Relaxed point defects in MgWN2 (P63/mmc)

Each is one defect in a periodic cell, named by the atoms that it adds and removes. Nearby atoms may have rearranged, and its site needn't be the most stable one. Unless it was free, the lattice is the bulk crystal's, which may come from another functional.

N in place of one Mg atom (Mg23N49W24, charge -1), loosely relaxed in r2SCAN+rVV10:
96
Lattice="8.7117 5.0297 0 0 10.0595 0 0 0 10.5439" pbc="T T T"
Mg 1.388 7.645 0.003
N 7.529 4.894 0.587
N 1.473 4.191 1.343
N 4.402 4.196 1.324
N 2.915 6.708 1.34
N 5.791 6.738 1.339
N 4.36 9.223 1.339
N 7.28 9.205 1.339
N 2.921 11.729 1.336
N 5.831 11.73 1.343
N 0.077 1.775 1.416
N 0.021 6.7 1.361
N 1.488 9.196 1.421
N 7.365 14.07 1.551
W 2.932 3.353 2.633
W 1.48 5.858 2.647
W 4.378 5.868 2.626
W 7.312 5.852 2.598
W 5.814 8.38 2.631
W 1.478 10.899 2.639
W 4.372 10.887 2.638
W 7.278 10.881 2.648
W 0.042 3.365 2.663
W 0.087 8.327 2.735
W 2.929 8.379 2.661
W 5.808 13.37 2.681
N 0.016 1.673 3.933
N 1.486 4.188 3.945
N 4.373 4.194 3.941
N 2.935 6.693 3.943
N 5.84 6.695 3.899
N 4.384 9.219 3.94
N 7.269 9.206 3.943
N 2.929 11.737 3.939
N 0.028 6.655 3.978
N 1.497 9.227 3.983
N 5.818 11.71 3.956
N 7.285 14.232 3.985
Mg 1.468 2.514 5.279
Mg 0.007 5.019 5.289
Mg 2.911 5.03 5.274
Mg 5.82 5.025 5.27
Mg 1.468 7.539 5.302
Mg 4.356 7.549 5.272
Mg 7.268 7.548 5.267
Mg 0.009 10.059 5.287
Mg 2.917 10.066 5.288
Mg 5.815 10.059 5.279
Mg 4.362 12.575 5.283
Mg 7.267 12.566 5.298
N 1.456 0.847 6.587
N 0.004 3.36 6.59
N 2.905 3.364 6.592
N 5.804 3.357 6.599
N 1.451 5.866 6.596
N 4.334 5.875 6.575
N 7.253 5.883 6.553
N 0 8.384 6.595
N 2.895 8.396 6.604
N 5.797 8.407 6.576
N 4.36 10.904 6.596
N 7.251 10.894 6.598
W 5.788 6.734 7.841
W 2.905 1.686 7.891
W 1.451 4.195 7.904
W 4.349 4.199 7.891
W 7.262 4.215 7.895
W 2.885 6.72 7.897
W 8.706 6.71 7.885
W 1.431 9.238 7.915
W 4.346 9.235 7.903
W 7.256 9.222 7.9
W 5.805 11.742 7.904
W 8.706 11.734 7.89
N 7.199 5.946 9.047
N 1.463 0.864 9.152
N 2.901 3.36 9.208
N 5.804 3.364 9.203
N 1.439 5.881 9.212
N 4.32 5.899 9.177
N 2.886 8.397 9.21
N 5.804 8.38 9.195
N 8.708 8.379 9.204
N 4.348 10.901 9.213
N 7.256 10.895 9.209
N 8.7 13.388 9.153
Mg 5.718 5.107 10.394
Mg 1.422 2.438 10.518
Mg 0.001 5.015 10.54
Mg 2.877 5.04 10.533
Mg 7.331 7.405 10.524
Mg 4.334 7.579 10.523
Mg 5.811 10.04 10.535
Mg 2.785 10.066 10.538
Mg 4.359 12.571 10.535
Mg 7.292 12.593 10.479

N in place of one Mg atom (Mg23N49W24, charge -3), loosely relaxed in r2SCAN+rVV10:
96
Lattice="8.7117 5.0297 0 0 10.0595 0 0 0 10.5439" pbc="T T T"
Mg 6.011 5.051 0.006
Mg 1.393 7.636 0.001
Mg 2.713 10.08 0.007
Mg 7.317 12.659 0.001
N 8.708 6.362 0.328
N 1.439 4.141 1.327
N 4.365 4.17 1.333
N 0 6.692 1.329
N 2.9 6.689 1.323
N 4.349 9.199 1.334
N 7.275 9.169 1.328
N 2.877 11.707 1.349
N 5.813 11.718 1.323
N 5.837 6.677 1.351
N 1.477 9.191 1.43
N 7.238 14.22 1.428
N 0.004 1.55 1.615
W 2.898 3.325 2.64
W 1.453 5.842 2.63
W 4.356 5.844 2.635
W 5.815 8.353 2.641
W 4.357 10.874 2.636
W 7.259 10.87 2.63
W 0.001 3.336 2.704
W 2.911 8.347 2.661
W 5.801 13.377 2.659
W 8.71 13.394 2.655
W 7.232 5.806 2.751
W 1.482 10.835 2.753
N 4.348 4.171 3.944
N 0.001 6.669 3.94
N 2.904 6.668 3.943
N 4.366 9.2 3.944
N 5.812 11.699 3.943
N 0.002 1.653 4.026
N 1.474 4.187 3.957
N 5.767 6.698 3.974
N 1.466 9.148 3.999
N 7.241 9.216 3.957
N 2.948 11.729 3.974
N 7.247 14.179 3.998
Mg 1.462 2.507 5.273
Mg 0.001 5.016 5.258
Mg 2.908 5.017 5.263
Mg 5.798 5.01 5.27
Mg 1.451 7.515 5.275
Mg 4.345 7.535 5.268
Mg 7.252 7.536 5.274
Mg 0 10.029 5.285
Mg 2.914 10.04 5.269
Mg 5.805 10.046 5.262
Mg 7.261 12.545 5.275
Mg 4.368 12.565 5.267
N 7.245 5.857 6.548
N 1.466 10.888 6.548
N 0.001 3.361 6.566
N 2.919 3.364 6.576
N 1.456 5.863 6.583
N 4.335 5.86 6.578
N -0.001 8.363 6.583
N 2.902 8.372 6.593
N 5.794 8.393 6.576
N 4.376 10.89 6.578
N 7.254 10.892 6.583
N 5.808 13.401 6.592
W 5.789 6.7 7.846
W 2.926 11.731 7.846
W 0.001 1.663 7.859
W 1.454 4.196 7.876
W 4.365 4.194 7.897
W 7.264 4.195 7.886
W 0 6.696 7.886
W 2.898 6.703 7.901
W 1.448 9.225 7.886
W 4.349 9.224 7.895
W 7.261 9.226 7.875
W 5.815 11.733 7.902
N 7.188 5.878 9.046
N 1.525 10.908 9.047
N 0 3.384 9.13
N -0.001 8.36 9.148
N 2.917 3.353 9.186
N 1.45 5.865 9.207
N 4.366 5.869 9.201
N 2.892 8.389 9.208
N 5.793 8.383 9.184
N 4.344 10.897 9.201
N 7.26 10.894 9.207
N 5.819 13.417 9.21
Mg 1.48 2.502 10.424
Mg 7.232 7.538 10.423
Mg 0.002 5.013 10.54
Mg 2.927 5.03 10.538
Mg 4.343 7.538 10.542
Mg 5.786 10.058 10.539
Mg 4.37 12.57 10.542

N in place of one Mg atom (Mg23N49W24, charge -2, atomic moments summing to 0.8 μB), loosely relaxed in r2SCAN+rVV10:
96
Lattice="8.7117 5.0297 0 0 10.0595 0 0 0 10.5439" pbc="T T T"
Mg 5.966 5.036 0.003
Mg 2.752 10.067 0.001
N 0.028 1.223 0.318
N 1.441 4.144 1.322
N 4.362 4.169 1.332
N 0 6.694 1.33
N 2.901 6.69 1.326
N 5.839 6.676 1.347
N 4.351 9.199 1.333
N 7.274 9.171 1.325
N 2.876 11.708 1.344
N 5.812 11.718 1.326
N 1.483 9.185 1.423
N 7.231 14.215 1.425
N 8.694 6.591 1.589
W 2.897 3.326 2.634
W 1.452 5.844 2.628
W 4.353 5.843 2.634
W 5.814 8.355 2.636
W 4.356 10.874 2.633
W 7.258 10.873 2.629
W 0.002 3.343 2.686
W 7.228 5.795 2.735
W 2.911 8.347 2.659
W 1.479 10.829 2.723
W 5.798 13.375 2.658
W 8.71 13.393 2.651
N 1.467 4.182 3.948
N 4.345 4.169 3.942
N 0.001 6.672 3.938
N 2.904 6.67 3.941
N 4.367 9.199 3.941
N 7.247 9.211 3.947
N 5.809 11.698 3.941
N 0.001 1.65 4.003
N 5.775 6.692 3.964
N 1.468 9.165 3.989
N 2.934 11.719 3.961
N 7.245 14.189 3.993
Mg 1.458 2.505 5.274
Mg 0 5.018 5.264
Mg 2.905 5.017 5.265
Mg 5.796 5.01 5.28
Mg 1.451 7.521 5.277
Mg 4.347 7.534 5.271
Mg 7.255 7.535 5.274
Mg 0 10.035 5.289
Mg 2.916 10.04 5.278
Mg 5.807 10.046 5.265
Mg 7.26 12.549 5.278
Mg 4.364 12.564 5.27
N 0 3.36 6.573
N 2.916 3.365 6.579
N 1.456 5.865 6.586
N 4.337 5.862 6.584
N 7.247 5.861 6.563
N 2.902 8.375 6.597
N 5.797 8.393 6.58
N 1.464 10.891 6.56
N 4.375 10.891 6.584
N 7.255 10.893 6.586
N 5.809 13.405 6.598
N 8.711 13.399 6.588
W 0.003 1.667 7.867
W 1.453 4.197 7.88
W 4.365 4.196 7.899
W 7.268 4.197 7.897
W 0 6.701 7.888
W 2.9 6.705 7.902
W 5.79 6.706 7.857
W 1.447 9.225 7.893
W 4.352 9.223 7.898
W 7.261 9.227 7.88
W 2.925 11.737 7.855
W 5.815 11.734 7.903
N 7.194 5.889 9.079
N 8.711 8.41 9.148
N 1.52 10.913 9.072
N 2.919 3.357 9.188
N 1.451 5.869 9.205
N 4.365 5.869 9.202
N 0.001 8.361 9.151
N 2.894 8.388 9.208
N 5.796 8.384 9.19
N 4.345 10.898 9.201
N 7.26 10.898 9.206
N 5.817 13.417 9.209
Mg 1.48 2.524 10.423
Mg 7.244 7.54 10.43
Mg -0.001 5.026 10.534
Mg 2.924 5.035 10.536
Mg 4.345 7.538 10.54
Mg 1.395 7.632 10.541
Mg 5.791 10.061 10.536
Mg 4.37 12.568 10.539
Mg 7.318 12.662 10.542

N in place of one W atom (Mg24N49W23, charge -1), loosely relaxed in r2SCAN+rVV10:
96
Lattice="8.7117 5.0297 0 0 10.0595 0 0 0 10.5439" pbc="T T T"
Mg 2.914 5.011 0.008
Mg 4.327 7.564 0.005
Mg 0.054 10.017 0.037
Mg 8.709 10.046 -0.001
Mg 5.782 10.074 0.011
Mg 4.382 12.585 0
Mg 7.276 12.581 0.009
Mg 1.51 2.486 0.073
Mg 2.861 10.085 0.112
N 3.003 1.739 1.329
N 1.449 4.192 1.327
N 4.385 4.213 1.331
N 7.29 4.22 1.335
N 2.904 6.674 1.336
N 5.768 6.733 1.316
N 1.464 9.049 1.29
N 7.237 9.227 1.324
N 8.703 11.718 1.342
N 5.84 11.761 1.334
N 4.317 9.248 1.352
N 0.011 1.671 1.461
N 0.51 0.858 2.632
W 2.921 3.334 2.634
W 5.833 3.376 2.634
W 1.449 5.848 2.634
W 4.342 5.868 2.634
W 7.155 5.93 2.634
W 0.062 8.391 2.634
W 2.842 8.354 2.634
W 5.765 8.41 2.634
W 8.706 8.454 2.635
W 7.253 10.901 2.634
W 4.339 10.985 2.634
N 0.009 1.672 3.811
N 3.004 1.739 3.939
N 1.451 4.192 3.941
N 4.385 4.212 3.936
N 7.29 4.219 3.933
N 2.905 6.674 3.932
N 4.317 9.247 3.916
N 7.238 9.228 3.944
N 8.704 11.718 3.925
N 5.841 11.761 3.934
N 5.768 6.732 3.952
N 1.465 9.047 3.978
Mg 1.511 2.486 5.194
Mg 0.054 10.018 5.231
Mg 2.862 10.084 5.157
Mg 2.914 5.011 5.26
Mg 5.821 5.032 5.27
Mg 1.457 7.494 5.286
Mg 4.328 7.563 5.262
Mg 7.228 7.555 5.277
Mg 8.709 10.045 5.269
Mg 5.783 10.073 5.256
Mg 4.383 12.585 5.267
Mg 7.276 12.581 5.259
N 0.006 3.33 6.588
N 2.909 3.349 6.607
N 1.455 5.849 6.607
N 4.359 5.867 6.603
N 7.276 5.868 6.593
N 0.002 8.373 6.61
N 2.907 8.382 6.609
N 5.801 8.385 6.603
N 1.456 10.894 6.596
N 4.355 10.894 6.606
N 7.26 10.892 6.603
N 5.819 13.413 6.605
W 0.01 1.668 7.905
W 1.457 4.174 7.906
W 4.363 4.188 7.906
W 0.002 6.696 7.906
W 2.91 6.701 7.906
W 5.812 6.705 7.906
W 1.461 9.214 7.906
W 4.353 9.221 7.906
W 7.262 9.214 7.906
W 2.911 11.729 7.906
W 5.812 11.731 7.906
W 7.271 14.249 7.906
N 0.006 3.329 9.223
N 2.909 3.35 9.204
N 1.454 5.85 9.205
N 4.36 5.867 9.209
N 7.276 5.869 9.219
N 0.002 8.373 9.201
N 2.907 8.382 9.203
N 5.801 8.385 9.209
N 1.457 10.894 9.216
N 4.356 10.894 9.206
N 7.26 10.892 9.209
N 5.818 13.413 9.207
Mg 5.821 5.032 10.542
Mg 1.457 7.494 10.526
Mg 7.226 7.556 10.533

N in place of one W atom (Mg24N49W23, charge -3), loosely relaxed in r2SCAN+rVV10:
96
Lattice="8.7117 5.0297 0 0 10.0595 0 0 0 10.5439" pbc="T T T"
Mg 0.006 4.988 0.033
Mg 2.916 4.995 0.03
Mg 5.842 5.038 0.033
Mg 1.462 7.484 0.002
Mg 4.324 7.55 0.028
Mg 5.782 10.076 0.028
Mg 4.409 12.587 0.001
Mg 7.291 12.572 0.03
Mg 1.518 2.483 0.057
Mg 0.055 10.011 0.056
Mg 2.852 10.083 0.166
N 8.524 6.81 1.207
N 1.46 4.121 1.345
N 4.41 4.206 1.338
N 0.009 6.644 1.337
N 2.907 6.65 1.331
N 5.787 6.716 1.342
N 1.452 9.042 1.292
N 4.358 9.214 1.327
N 7.237 9.225 1.341
N 3.053 11.817 1.293
N 5.853 11.753 1.329
N 7.321 14.272 1.345
N 0.725 1.249 2.11
W 2.973 3.29 2.638
W 1.464 5.804 2.637
W 4.353 5.863 2.638
W 0.085 8.346 2.637
W 2.887 8.375 2.63
W 5.778 8.396 2.644
W 4.351 10.909 2.63
W 7.258 10.892 2.638
W 5.864 13.428 2.637
W 7.282 5.941 2.664
W 8.656 8.319 2.664
N 1.477 4.129 3.932
N 4.409 4.203 3.937
N 0.011 6.647 3.937
N 2.902 6.655 3.945
N 5.769 6.711 3.944
N 4.348 9.22 3.944
N 7.232 9.244 3.944
N 5.846 11.756 3.946
N 7.323 14.253 3.931
N 3.014 1.749 3.957
N 1.439 9.08 3.958
N 8.473 6.839 4.143
Mg 2.844 10.088 5.113
Mg 0.049 0.04 5.157
Mg 1.438 2.444 5.155
Mg 0.008 4.986 5.251
Mg 2.911 4.991 5.251
Mg 5.845 5.037 5.251
Mg 1.452 7.512 5.264
Mg 4.315 7.551 5.251
Mg 7.166 7.594 5.344
Mg 5.777 10.083 5.251
Mg 4.378 12.582 5.265
Mg 7.292 12.58 5.251
N 2.9 3.348 6.613
N 1.451 5.851 6.606
N 4.355 5.862 6.607
N 7.25 5.859 6.631
N 2.898 8.384 6.612
N 5.777 8.396 6.621
N 8.71 8.387 6.631
N 1.451 10.893 6.614
N 4.347 10.894 6.612
N 7.26 10.893 6.606
N 5.817 13.413 6.605
N 8.71 13.41 6.613
W 1.451 4.18 7.913
W 4.36 4.187 7.911
W 0.001 6.696 7.911
W 2.905 6.699 7.91
W 5.798 6.7 7.918
W 8.709 6.702 7.915
W 1.452 9.216 7.911
W 4.34 9.225 7.914
W 7.256 9.226 7.918
W 2.904 11.731 7.912
W 5.81 11.731 7.911
W 7.265 14.249 7.912
N 2.91 3.352 9.208
N 1.453 5.847 9.214
N 4.355 5.861 9.22
N 7.259 5.862 9.218
N 2.899 8.381 9.21
N 5.783 8.392 9.214
N 8.711 8.377 9.218
N 1.449 10.894 9.228
N 4.351 10.894 9.21
N 7.26 10.893 9.22
N 5.822 13.414 9.214
N 8.711 13.399 9.208
Mg 7.184 7.583 10.503

N in place of one W atom (Mg24N49W23, charge -5), loosely relaxed in r2SCAN+rVV10:
96
Lattice="8.7117 5.0297 0 0 10.0595 0 0 0 10.5439" pbc="T T T"
Mg 0.011 4.982 0.036
Mg 2.914 4.991 0.029
Mg 5.855 5.044 0.035
Mg 1.458 7.513 0.015
Mg 4.323 7.549 0.027
Mg 5.787 10.085 0.028
Mg 4.385 12.584 0.016
Mg 7.298 12.586 0.029
Mg 0.06 0.037 0.114
Mg 1.449 2.445 0.112
Mg 2.845 10.092 0.169
N 8.491 6.834 1.038
N 3.013 1.744 1.295
N 1.469 4.142 1.324
N 4.4 4.198 1.323
N 0.015 6.663 1.32
N 2.907 6.662 1.313
N 5.786 6.711 1.314
N 1.447 9.092 1.293
N 4.365 9.215 1.316
N 7.244 9.237 1.314
N 5.847 11.756 1.312
N 7.309 14.262 1.322
W 2.947 3.287 2.632
W 1.462 5.823 2.631
W 4.356 5.854 2.629
W 7.357 5.961 2.6
W 8.676 8.252 2.602
W 0.075 8.373 2.631
W 2.898 8.389 2.637
W 5.791 8.392 2.623
W 4.35 10.899 2.637
W 7.271 10.903 2.629
W 5.852 13.428 2.631
N 0.639 1.313 3.053
N 1.466 4.134 3.939
N 4.405 4.198 3.936
N 0.017 6.659 3.938
N 2.917 6.659 3.949
N 5.799 6.715 3.935
N 4.369 9.213 3.946
N 7.247 9.225 3.934
N 5.855 11.75 3.95
N 7.315 14.269 3.939
N 1.452 9.059 3.994
N 3.045 11.816 3.995
N 8.623 6.762 4.194
Mg 2.851 10.089 5.094
Mg 1.535 2.483 5.227
Mg 0.014 4.982 5.215
Mg 2.924 4.997 5.226
Mg 5.856 5.042 5.214
Mg 4.336 7.549 5.229
Mg 0.069 10.006 5.221
Mg 5.794 10.074 5.228
Mg 7.299 12.575 5.226
Mg 1.47 7.488 5.253
Mg 7.203 7.576 5.279
Mg 4.416 12.587 5.254
N 0.006 3.355 6.597
N 2.919 3.355 6.606
N 1.457 5.85 6.596
N 4.361 5.861 6.59
N 7.262 5.862 6.597
N 0.006 8.369 6.606
N 2.908 8.381 6.604
N 5.794 8.391 6.593
N 1.469 10.888 6.608
N 4.36 10.894 6.604
N 7.268 10.896 6.59
N 5.826 13.417 6.596
W 0.008 1.672 7.898
W 1.457 4.183 7.899
W 4.368 4.191 7.903
W 0.006 6.696 7.902
W 2.911 6.698 7.901
W 5.807 6.7 7.891
W 1.463 9.22 7.907
W 4.348 9.226 7.897
W 7.265 9.225 7.891
W 2.911 11.727 7.907
W 5.819 11.735 7.902
W 7.271 14.251 7.899
N 0.005 3.367 9.174
N 2.909 3.35 9.203
N 1.457 5.853 9.206
N 4.363 5.864 9.206
N 7.25 5.857 9.174
N 0.005 8.38 9.202
N 2.91 8.382 9.203
N 5.781 8.398 9.188
N 1.462 10.892 9.202
N 4.359 10.892 9.204
N 7.266 10.893 9.206
N 5.823 13.416 9.206
Mg 7.161 7.601 10.457

N in place of one W atom (Mg24N49W23, charge -4, atomic moments summing to 0.8 μB), loosely relaxed in r2SCAN+rVV10:
96
Lattice="8.7117 5.0297 0 0 10.0595 0 0 0 10.5439" pbc="T T T"
Mg 0.006 4.982 0.043
Mg 2.917 4.993 0.035
Mg 5.848 5.04 0.043
Mg 1.462 7.484 0.007
Mg 4.324 7.549 0.033
Mg 5.783 10.077 0.033
Mg 4.409 12.587 0.007
Mg 7.293 12.573 0.034
Mg 1.519 2.478 0.053
Mg 0.061 10.012 0.055
Mg 2.849 10.085 0.17
N 8.56 6.79 1.13
N 1.462 4.122 1.337
N 4.407 4.203 1.334
N 0.009 6.647 1.332
N 2.907 6.652 1.327
N 5.789 6.714 1.339
N 1.449 9.048 1.281
N 4.362 9.212 1.324
N 7.238 9.225 1.339
N 3.047 11.816 1.281
N 5.852 11.753 1.326
N 7.32 14.27 1.337
N 0.662 1.289 2.183
W 2.96 3.287 2.635
W 1.458 5.808 2.637
W 4.353 5.86 2.638
W 0.079 8.356 2.636
W 2.891 8.382 2.631
W 5.78 8.392 2.643
W 4.346 10.902 2.63
W 7.261 10.896 2.638
W 5.857 13.429 2.637
W 7.323 5.951 2.661
W 8.667 8.278 2.661
N 1.472 4.135 3.938
N 4.403 4.201 3.941
N 0.01 6.652 3.942
N 2.9 6.658 3.948
N 5.777 6.711 3.945
N 4.353 9.217 3.948
N 7.235 9.237 3.944
N 5.843 11.756 3.949
N 7.314 14.255 3.939
N 3.009 1.746 3.964
N 1.439 9.085 3.964
N 8.477 6.837 4.198
Mg 2.84 10.09 5.106
Mg 0.05 0.038 5.156
Mg 1.439 2.444 5.157
Mg 0.007 4.981 5.241
Mg 2.91 4.99 5.245
Mg 5.849 5.04 5.241
Mg 4.315 7.549 5.244
Mg 5.779 10.084 5.245
Mg 7.292 12.581 5.245
Mg 1.451 7.511 5.258
Mg 4.379 12.583 5.258
Mg 7.157 7.599 5.353
N 2.902 3.349 6.611
N 1.449 5.851 6.604
N 4.356 5.863 6.605
N 7.247 5.856 6.635
N 2.9 8.382 6.61
N 5.773 8.397 6.622
N 8.71 8.392 6.634
N 1.453 10.891 6.613
N 4.349 10.894 6.61
N 7.26 10.892 6.605
N 5.816 13.415 6.604
N 8.709 13.409 6.611
W 1.451 4.181 7.913
W 4.36 4.188 7.91
W 0 6.697 7.91
W 2.902 6.697 7.91
W 5.8 6.701 7.918
W 8.71 6.703 7.915
W 1.454 9.217 7.908
W 4.34 9.226 7.914
W 7.256 9.223 7.918
W 2.904 11.728 7.908
W 5.811 11.733 7.91
W 7.264 14.248 7.913
N 2.911 3.352 9.207
N 1.452 5.847 9.215
N 4.355 5.862 9.219
N 7.256 5.861 9.215
N 0 8.369 9.207
N 2.901 8.379 9.21
N 5.783 8.391 9.217
N 8.71 8.382 9.215
N 1.455 10.89 9.218
N 4.352 10.894 9.21
N 7.26 10.893 9.219
N 5.821 13.414 9.215
Mg 7.185 7.582 10.511

Mg in place of one N atom (Mg25N47W24, charge +1), loosely relaxed in r2SCAN+rVV10:
96
Lattice="8.7117 5.0297 0 0 10.0595 0 0 0 10.5439" pbc="T T T"
Mg 0.007 5.003 0.026
Mg 5.831 5.037 0.03
Mg 2.97 5.102 0.018
Mg 1.471 7.47 0.019
Mg 4.255 7.565 0.014
Mg 2.878 10.075 0.021
Mg 5.75 10.123 0.015
Mg 7.233 12.48 0.016
Mg 4.445 12.595 0.019
Mg 8.671 6.739 0.477
N 1.519 4.244 1.34
N 0.006 6.696 1.346
N 5.777 6.705 1.336
N 1.447 9.222 1.337
N 4.359 9.221 1.343
N 7.275 9.202 1.334
N 2.951 11.758 1.34
N 7.236 14.175 1.339
N 4.371 4.196 1.35
N 2.907 6.719 1.355
N 5.813 11.721 1.354
W 1.466 0.888 2.626
W 0.088 3.365 2.643
W 7.253 5.82 2.638
W 2.903 8.396 2.65
W 4.364 10.893 2.649
W 2.929 3.371 2.662
W 1.467 5.88 2.656
W 4.36 5.875 2.657
W 5.818 8.365 2.651
W 7.27 10.879 2.65
W 5.813 13.394 2.661
W 8.699 13.403 2.656
N 0.014 1.677 3.93
N 1.451 9.227 3.945
N 4.359 9.221 3.941
N 7.259 9.211 3.946
N 1.479 4.205 3.966
N 4.372 4.197 3.963
N 0.003 6.695 3.951
N 2.908 6.718 3.952
N 5.799 6.726 3.951
N 2.911 11.734 3.953
N 5.816 11.718 3.952
N 7.272 14.213 3.96
Mg 0.003 0.004 5.263
Mg 1.45 2.512 5.281
Mg 4.36 2.517 5.275
Mg 2.914 5.035 5.279
Mg 5.824 5.039 5.262
Mg 1.447 7.546 5.27
Mg 7.266 7.542 5.256
Mg 4.355 7.55 5.27
Mg 8.708 10.046 5.269
Mg 2.891 10.062 5.266
Mg 5.808 10.052 5.268
Mg 7.263 12.563 5.275
N 1.439 0.844 6.645
N 2.905 3.358 6.617
N 1.45 5.853 6.612
N 4.361 5.879 6.608
N 7.264 5.873 6.635
N 2.881 8.39 6.608
N 5.796 8.389 6.608
N 8.708 8.375 6.642
N 4.338 10.911 6.608
N 7.254 10.882 6.611
N 5.818 13.417 6.609
N 8.707 13.406 6.615
W 2.902 1.69 7.923
W 1.459 4.189 7.923
W 4.381 4.207 7.897
W 2.898 6.708 7.906
W 5.797 6.718 7.91
W 8.706 6.707 7.94
W 1.438 9.214 7.922
W 4.318 9.242 7.89
W 7.243 9.219 7.917
W 5.804 11.737 7.906
W 8.709 11.705 7.899
W 7.261 14.242 7.916
N 2.997 3.411 9.175
N 1.456 5.853 9.212
N 4.365 5.886 9.206
N 2.877 8.389 9.208
N 5.691 8.447 9.16
N 4.339 10.914 9.209
N 7.249 10.877 9.21
N 8.705 13.305 9.174
N 5.824 13.415 9.207
N 1.389 0.871 9.308
N 7.292 5.898 9.288
N 8.7 8.32 9.308
Mg 1.847 2.751 10.533
Mg 6.824 7.757 10.485
Mg 8.676 14.642 10.52

Mg in place of one N atom (Mg25N47W24, charge +3), loosely relaxed in r2SCAN+rVV10:
96
Lattice="8.7117 5.0297 0 0 10.0595 0 0 0 10.5439" pbc="T T T"
Mg 5.819 5.038 0.009
Mg 2.975 5.114 0.003
Mg 1.485 7.451 0.003
Mg 4.261 7.569 0.006
Mg 8.71 10.046 0.01
Mg 2.887 10.069 0.009
Mg 5.739 10.13 0.006
Mg 7.223 12.472 0.003
Mg 4.453 12.593 0.003
Mg 0.025 1.663 0.148
N 2.907 1.679 1.353
N 1.453 4.205 1.354
N 4.349 4.191 1.351
N 2.901 6.709 1.361
N 5.794 6.716 1.355
N 1.45 9.216 1.354
N 4.352 9.223 1.353
N 7.244 9.23 1.356
N 5.804 11.738 1.361
N 8.709 11.742 1.351
N 7.25 14.243 1.354
W 2.893 3.354 2.662
W 5.803 3.356 2.652
W 1.448 5.871 2.652
W 4.35 5.867 2.652
W 7.251 5.873 2.654
W 2.901 8.384 2.653
W 5.802 8.386 2.659
W 8.701 8.389 2.655
W 1.46 10.892 2.664
W 4.353 10.9 2.653
W 7.257 10.904 2.652
W 8.705 13.42 2.662
N 4.357 4.192 3.943
N 0 6.707 3.943
N 2.901 6.704 3.945
N 5.816 6.701 3.946
N 8.711 6.707 3.941
N 4.355 9.222 3.944
N 7.268 9.218 3.947
N 5.807 11.741 3.945
N 2.898 1.675 3.953
N 1.444 4.186 3.951
N 7.261 4.202 3.95
N 1.452 9.228 3.952
Mg -0.001 0.003 5.292
Mg 1.449 2.514 5.292
Mg 4.359 2.518 5.285
Mg 0.001 5.022 5.29
Mg 2.909 5.03 5.285
Mg 5.816 5.033 5.29
Mg 1.452 7.541 5.285
Mg 4.353 7.547 5.285
Mg 7.265 7.542 5.294
Mg 2.899 10.062 5.291
Mg 5.805 10.062 5.285
Mg 7.262 12.571 5.285
N 1.45 0.84 6.639
N 0.001 3.349 6.64
N 2.914 3.358 6.614
N 1.459 5.85 6.611
N 4.371 5.881 6.613
N 7.265 5.87 6.64
N 0.001 8.372 6.614
N 2.89 8.386 6.612
N 5.802 8.386 6.615
N 4.346 10.909 6.611
N 7.257 10.879 6.613
N 5.827 13.416 6.612
W 0.003 1.675 7.916
W 2.914 1.688 7.918
W 1.47 4.189 7.919
W 4.391 4.209 7.895
W 0.004 6.667 7.895
W 2.906 6.705 7.907
W 5.806 6.72 7.922
W 1.447 9.208 7.919
W 4.327 9.239 7.897
W 7.248 9.217 7.922
W 5.81 11.735 7.908
W 7.272 14.238 7.919
N 3.014 3.414 9.165
N 1.463 5.844 9.21
N 4.374 5.887 9.211
N 0.003 8.257 9.165
N 2.882 8.386 9.211
N 5.705 8.443 9.172
N 4.342 10.916 9.211
N 7.252 10.873 9.211
N 5.834 13.416 9.21
N 1.402 0.868 9.297
N 0.008 3.288 9.305
N 7.32 5.894 9.305
Mg 1.893 2.79 10.534
Mg 6.835 7.791 10.533
Mg 8.696 14.57 10.534
